Crystal record: Li2MgSnS4 (I-4)

This crystal was built from Li2MgGeTe4 (I-4; itself a constructed crystal) by replacing Ge by Sn, then replacing Te by S.

How was it computed?
We optimised the atoms and lattice with plane-wave HSE06 in VASP, keeping the symmetry. For comparison we relaxed it with r2SCAN (VASP) and the machine-learned potential MACE-MPA-0.

Computing times, on virtual CPUs of a shared Intel Xeon server
Method | k-points | One run
HSE06 (VASP) | 3×3×3 | not given
r2SCAN (VASP) | 6×6×6 | not given
TASK (GPAW) | 6×6×6 | 2.7 min on 2 CPUs
rSCAN (GPAW) | 6×6×6 | 4.5 min on 4 CPUs
DD-RSH-CAM (VASP) | 3×3×3 | not given
MACE-MPA-0 | n/a | under 1 s on 1 CPU
One run is the wall time to compute the 8-atom cell from scratch, at fixed geometry with those k-points, plus any analysis of its bands, orbitals and charges, which differs between methods. One run of DD-RSH-CAM (VASP) leaves out the run for its permittivity. Semilocal runs correct the energies, forces and stresses of HSE06 (VASP) for a coarse k-mesh, and a single run's time leaves them out.

The formation energy's elemental references include the S8 molecule. The HSE06 k-mesh is coarse, which can put its gap about 0.05 eV off.

Where are the atoms?
The crystal is tetragonal (I-4). Its primitive cell in extended XYZ format, in Å:
8
Lattice="-2.8364 2.8364 5.5196 2.8364 -2.8364 5.5196 2.8364 2.8364 -5.5196" pbc="T T T"
Li 0 0 0
Li 2.836 0 2.76
Mg 0 0 5.52
Sn 0 2.836 2.76
S -1.394 1.456 4.137
S 1.456 1.394 6.902
S 4.23 1.381 -1.383
S 1.381 1.443 1.383

Li has 4 S at 2.43 to 2.47 Å; Mg has 4 S at 2.44 Å; Sn has 4 S at 2.40 Å.

What is known of its stability?
At 0 K, MACE-MPA-0 finds no imaginary vibration in a supercell of 64 atoms.

What does the calculation predict?
Property | HSE06 | r2SCAN | MACE-MPA-0
Band gap (eV) | 3.71 | 3.05 | n/a
Formation energy (eV/atom) | −1.150 | −1.237 | −1.056
Volume per atom (Å³) | 22.20 | 22.18 | 22.72
Bulk modulus (GPa) | n/a | n/a | 34
Harmonic-mean electron mass (m_e) | 0.411 | 0.463 | n/a
Harmonic-mean hole mass (m_e) | 0.80 | 0.85 | n/a

In HSE06 the gap is direct; the valence edge is mainly S p; the conduction edge is mainly S p, Sn s and S s.